Relaxed structures: C2/c Li3TaO4(001) on I-42m Cu2CdSiTe4(001)

1 cell of Li3TaO4(001) on 1 of Cu2CdSiTe4(001), with [1-10] along [100]; the film is strained by +2.6% and +2.3% in the plane and −1.8% along its normal. The learned potential PET-MAD placed the film on the substrate, for up to three pairs of terminations. DFT then relaxed up to 6 Å on each side of the interface, with the rest of the substrate held and the rest of the film rigid, and the same atoms of each slab alone.

The interface (4 Cd, 8 Cu, 30 Li, 40 O, 4 Si, 10 Ta and 16 Te atoms), relaxed in r2SCAN+rVV10:
112
Lattice="6.1193 0 0 0 6.1193 0 0 0 56" pbc="T T F"
Cu 3.054 0.032 6.851
Te 4.938 1.543 6.858
Te 1.202 4.6 6.855
Cd 3.054 3.055 8.395
Si 6.117 0.001 8.49
Te 1.423 1.406 10.064
Te 4.691 4.713 10.059
Cu 3.06 0 11.412
Cu 0 3.06 11.412
Te 4.465 1.655 12.768
Te 1.655 4.465 12.768
Cd 0 0 14.359
Si 3.06 3.06 14.359
Te 1.655 1.655 15.95
Te 4.465 4.465 15.95
Cu 3.06 0 17.306
Cu 0 3.06 17.306
Te 4.714 1.405 18.662
Te 1.405 4.714 18.662
Si 0 0 20.253
Cd 3.06 3.06 20.253
Te 1.405 1.405 21.844
Te 4.714 4.714 21.844
Cu 3.06 0 23.2
Cu 0 3.06 23.2
Te 4.469 1.66 24.537
Te 1.648 4.467 24.546
Si 3.072 3.071 26.126
Cd 6.053 6.075 26.13
Te 1.789 1.488 27.643
Te 4.394 4.489 27.747
Cu 0.068 3.002 28.662
O 0.116 3.028 30.609
O 2.825 0.25 30.723
Li 4.556 1.809 30.744
Li 4.017 4.796 30.714
O 0.049 0.273 30.821
Ta 1.642 1.739 30.821
O 2.931 3.106 30.827
Li 1.399 4.756 30.823
Li 5.97 3.228 32.646
Ta 5.803 0.137 32.729
O 1.361 1.603 32.704
O 4.557 4.849 32.682
Li 2.934 0.14 32.81
O 4.627 1.621 32.817
Li 3.318 3.225 32.775
O 1.3 4.863 32.824
O 0.034 0.054 34.688
Li 1.425 1.682 34.703
O 2.879 3.327 34.709
O 2.86 0.039 34.843
Li 4.524 2.006 34.77
O 0.011 3.305 34.84
Ta 1.435 4.548 34.775
Li 4.487 4.688 34.867
Li 6.022 0.247 36.701
O 4.408 1.592 36.725
O 1.54 4.888 36.719
Ta 2.958 0.371 36.786
O 1.54 1.618 36.85
Li 6.009 2.919 36.793
Li 2.981 3.235 36.885
O 4.368 4.854 36.863
O 3.086 0.047 38.738
O 5.907 3.298 38.747
Li 1.445 4.763 38.719
Li 1.12 1.697 38.806
Ta 4.701 4.76 38.813
O 5.965 0.047 38.869
Li 4.569 1.709 38.891
O 3.077 3.334 38.882
Li 2.881 0.155 40.746
Li 0.212 0.174 40.834
O 1.487 1.823 40.775
Ta 2.755 3.225 40.828
O 4.378 4.647 40.758
O 4.369 1.814 40.903
Li 6.011 3.224 40.925
O 1.551 4.689 40.893
O 5.91 0.242 42.789
O 3.089 3.126 42.779
Li 4.472 4.744 42.757
Li 1.438 5.073 42.848
O 3.041 0.274 42.918
Ta 4.492 1.49 42.855
Li 1.433 1.628 42.941
O 5.916 3.096 42.924
O 4.591 1.826 44.796
Li 2.975 3.297 44.765
O 1.322 4.682 44.793
Li 6.038 0.18 44.918
O 1.293 1.813 44.938
Ta 6.025 3.432 44.869
O 4.568 4.642 44.93
Li 2.928 5.964 44.866
O 2.798 0.214 46.805
Li 4.537 1.76 46.789
O 0.05 3.124 46.824
O 6.025 0.282 46.904
Ta 1.662 1.723 46.913
Li 4.084 4.748 46.866
O 2.929 3.108 46.969
Li 1.466 4.733 47
Ta 5.768 0.079 48.764
O 1.333 1.569 48.794
O 4.394 4.913 48.832
Li 3.522 3.136 48.945
Li 0.076 3.181 48.962
Li 2.714 6.051 48.993
O 1.075 4.989 49.149
O 4.761 1.651 49.172

The strained slab of C2/c Li3TaO4(001) alone (30 Li, 40 O and 10 Ta atoms), relaxed in r2SCAN+rVV10:
80
Lattice="6.1193 0 0 0 6.1193 0 0 0 32" pbc="T T F"
O 2.71 0.223 6.656
O 0.259 2.995 6.673
Li 4.735 1.923 6.804
Li 1.279 4.802 6.849
Li 3.933 4.847 6.863
O 0.024 0.308 7.022
O 3.053 3.069 6.979
Ta 1.679 1.783 7.053
Li 6.001 3.251 8.819
O 4.53 4.882 8.844
Ta 5.797 0.146 8.904
O 1.439 1.595 8.912
Li 3.369 3.227 8.946
Li 2.92 0.108 9.028
O 4.665 1.657 9.009
O 1.293 4.869 8.996
O 0.043 0.057 10.873
Li 1.433 1.686 10.898
O 2.888 3.341 10.89
O 2.868 0.042 11.024
Li 4.534 2.019 10.955
O 0.017 3.309 11.021
Ta 1.437 4.555 10.954
Li 4.488 4.697 11.06
Li 6.029 0.252 12.882
O 4.414 1.597 12.906
O 1.547 4.892 12.9
Ta 2.965 0.376 12.967
O 1.547 1.622 13.03
Li 6.016 2.923 12.973
O 4.374 4.859 13.043
Li 2.987 3.239 13.066
O 3.092 0.051 14.919
O 5.914 3.302 14.928
Li 1.451 4.767 14.9
O 5.971 0.052 15.049
Li 1.126 1.701 14.987
Ta 4.708 4.764 14.993
Li 4.575 1.714 15.072
O 3.084 3.339 15.063
Li 2.888 0.159 16.927
O 4.385 4.652 16.939
Li 0.218 0.178 17.015
O 1.493 1.827 16.956
Ta 2.761 3.23 17.009
O 4.375 1.818 17.084
Li 6.018 3.228 17.105
O 1.557 4.694 17.074
Li 4.479 4.749 18.938
O 5.916 0.247 18.97
Ta 4.499 1.494 19.035
O 3.095 3.13 18.96
Li 1.444 5.077 19.029
O 3.048 0.278 19.099
Li 1.439 1.632 19.122
O 5.923 3.1 19.105
Li 2.982 3.301 20.946
O 4.597 1.831 20.977
Ta 6.031 3.436 21.049
O 1.329 4.686 20.974
Li 2.935 5.968 21.047
Li 6.045 0.185 21.099
O 1.299 1.818 21.119
O 4.574 4.647 21.111
O 2.805 0.218 22.986
Li 4.543 1.764 22.97
O 0.057 3.129 23.005
Li 4.09 4.753 23.047
O 6.031 0.286 23.085
Ta 1.669 1.727 23.094
O 2.935 3.113 23.15
Li 1.473 4.737 23.181
Ta 5.774 0.083 24.944
O 1.339 1.573 24.975
O 4.4 4.918 25.012
Li 3.528 3.141 25.126
Li 0.082 3.186 25.143
Li 2.721 6.056 25.173
O 1.081 4.994 25.329
O 4.768 1.655 25.353

The interface (4 Cd, 8 Cu, 30 Li, 40 O, 4 Si, 10 Ta and 16 Te atoms), relaxed in r2SCAN+rVV10:
112
Lattice="6.1193 0 0 0 6.1193 0 0 0 56" pbc="T T F"
Cu 3.054 0.032 6.828
Te 4.938 1.543 6.836
Te 1.202 4.6 6.832
Cd 3.054 3.055 8.372
Si 6.117 0.001 8.468
Te 1.423 1.406 10.041
Te 4.691 4.713 10.036
Cu 3.06 0 11.39
Cu 0 3.06 11.39
Te 4.465 1.655 12.746
Te 1.655 4.465 12.746
Cd 0 0 14.337
Si 3.06 3.06 14.337
Te 1.655 1.655 15.928
Te 4.465 4.465 15.928
Cu 3.06 0 17.284
Cu 0 3.06 17.284
Te 4.714 1.405 18.64
Te 1.405 4.714 18.64
Si 0 0 20.231
Cd 3.06 3.06 20.231
Te 1.405 1.405 21.822
Te 4.714 4.714 21.822
Cu 3.06 0 23.178
Cu 0 3.06 23.178
Te 4.469 1.66 24.515
Te 1.649 4.466 24.524
Si 3.071 3.068 26.105
Cd 6.053 6.074 26.107
Te 1.78 1.494 27.625
Te 4.389 4.494 27.723
Cu 0.054 3.005 28.649
O 0.141 3.034 30.593
O 2.865 0.265 30.702
Li 1.474 4.749 30.719
Li 4.104 4.814 30.686
O 0.076 0.285 30.8
Ta 1.674 1.751 30.799
Li 4.588 1.797 30.816
O 2.935 3.143 30.807
Li 6.054 3.225 32.625
O 1.398 1.605 32.683
O 4.602 4.844 32.661
Ta 6.022 6.07 32.709
Li 2.979 0.117 32.799
O 4.67 1.591 32.802
Li 3 3.58 32.755
O 1.345 4.836 32.801
O 5.961 0.303 34.67
Li 1.478 1.761 34.683
O 3.121 3.152 34.689
O 3.135 0.294 34.826
Ta 4.552 1.912 34.753
O 5.984 3.143 34.822
Li 1.469 4.446 34.75
Li 4.525 4.777 34.847
Li 6.067 0.182 36.682
O 4.426 1.586 36.701
O 1.605 4.837 36.71
Ta 2.81 0.18 36.776
O 1.547 1.587 36.831
Li 0.273 3.236 36.769
O 4.434 4.873 36.845
Li 2.943 3.248 36.854
O 3.133 0.067 38.721
Li 4.63 1.694 38.709
O 6.025 3.362 38.738
Li 1.18 1.713 38.797
Ta 4.757 4.765 38.791
O 5.961 0.109 38.856
O 3.143 3.353 38.866
Li 1.5 4.763 38.888
Li 3.04 0.164 40.72
O 4.423 4.665 40.742
Li 6.074 0.493 40.811
O 1.602 1.782 40.752
Ta 3.019 3.029 40.818
O 4.47 1.813 40.881
Li 6.079 3.167 40.904
O 1.595 4.635 40.887
Li 4.551 4.849 42.748
O 0.047 0.074 42.771
Li 4.565 1.401 42.839
O 2.914 3.37 42.766
Ta 1.496 4.973 42.833
O 2.914 0.1 42.896
Li 1.474 1.717 42.932
O 0.086 3.336 42.909
O 4.636 1.795 44.779
Li 3.014 3.261 44.754
O 1.379 4.646 44.777
Li 3.34 0.211 44.865
Li 6.014 0.179 44.908
O 1.357 1.831 44.929
Ta 5.874 3.223 44.854
O 4.634 4.659 44.916
Li 1.616 4.863 46.729
O 2.954 0.348 46.814
O 0.05 3.096 46.809
O 0.096 0.203 46.896
Ta 1.712 1.795 46.911
Li 4.217 4.735 46.87
Li 4.544 1.706 46.986
O 2.925 3.226 46.956
O 1.37 1.649 48.785
O 4.676 4.74 48.819
Ta 6.001 6.079 48.76
Li 5.861 3.034 48.893
Li 3.022 0.314 49.019
Li 2.898 3.768 48.961
O 4.798 1.393 49.133
O 1.441 5.064 49.194

The strained slab of C2/c Li3TaO4(001) alone (30 Li, 40 O and 10 Ta atoms), relaxed in r2SCAN+rVV10:
80
Lattice="6.1193 0 0 0 6.1193 0 0 0 32" pbc="T T F"
O 2.724 0.231 6.614
O 0.268 2.987 6.669
Li 1.341 4.764 6.758
Li 4.007 4.881 6.832
Li 4.738 1.92 6.9
O 0.028 0.303 7.014
Ta 1.695 1.782 7.041
O 3.034 3.105 6.976
Li 6.081 3.231 8.826
O 4.562 4.858 8.839
O 1.464 1.58 8.903
Li 3.039 3.563 8.929
Ta 5.992 6.068 8.89
O 4.69 1.617 8.993
O 1.322 4.832 8.987
Li 2.925 0.064 9.071
O 5.951 0.306 10.866
Li 1.485 1.76 10.893
Ta 4.562 1.917 10.949
O 3.128 3.156 10.886
Li 1.465 4.444 10.942
O 3.135 0.296 11.024
O 5.991 3.15 11.02
Li 4.527 4.778 11.06
Li 6.068 0.186 12.879
O 4.427 1.59 12.898
O 1.606 4.84 12.907
Ta 2.812 0.184 12.973
O 1.548 1.59 13.029
Li 0.274 3.24 12.966
O 4.436 4.877 13.043
Li 2.945 3.252 13.051
O 3.135 0.071 14.919
Li 4.632 1.698 14.906
O 6.026 3.366 14.935
Li 1.182 1.716 14.995
Ta 4.759 4.768 14.988
O 5.962 0.113 15.053
O 3.145 3.357 15.063
Li 1.502 4.767 15.085
Li 3.041 0.168 16.917
O 1.603 1.785 16.949
O 4.424 4.669 16.939
Li 6.075 0.496 17.008
Ta 3.021 3.033 17.015
O 4.472 1.817 17.078
Li 6.081 3.171 17.101
O 1.597 4.638 17.084
Li 4.553 4.852 18.945
O 0.048 0.078 18.968
Li 4.566 1.405 19.036
O 2.916 3.374 18.963
Ta 1.498 4.976 19.03
O 2.916 0.104 19.093
Li 1.475 1.721 19.129
O 0.088 3.34 19.106
O 4.638 1.799 20.976
Li 3.016 3.265 20.951
O 1.381 4.649 20.974
Li 3.342 0.215 21.062
Li 6.015 0.182 21.105
O 1.359 1.834 21.126
Ta 5.875 3.227 21.051
O 4.636 4.663 21.113
Li 1.617 4.866 22.927
O 2.956 0.352 23.011
O 0.051 3.099 23.006
O 0.098 0.207 23.093
Ta 1.714 1.799 23.108
Li 4.219 4.739 23.067
Li 4.545 1.71 23.183
O 2.927 3.229 23.153
O 1.372 1.653 24.983
O 4.677 4.744 25.016
Ta 6.002 6.082 24.957
Li 5.863 3.038 25.091
Li 3.024 0.318 25.217
Li 2.9 3.772 25.158
O 4.8 1.397 25.33
O 1.443 5.068 25.391
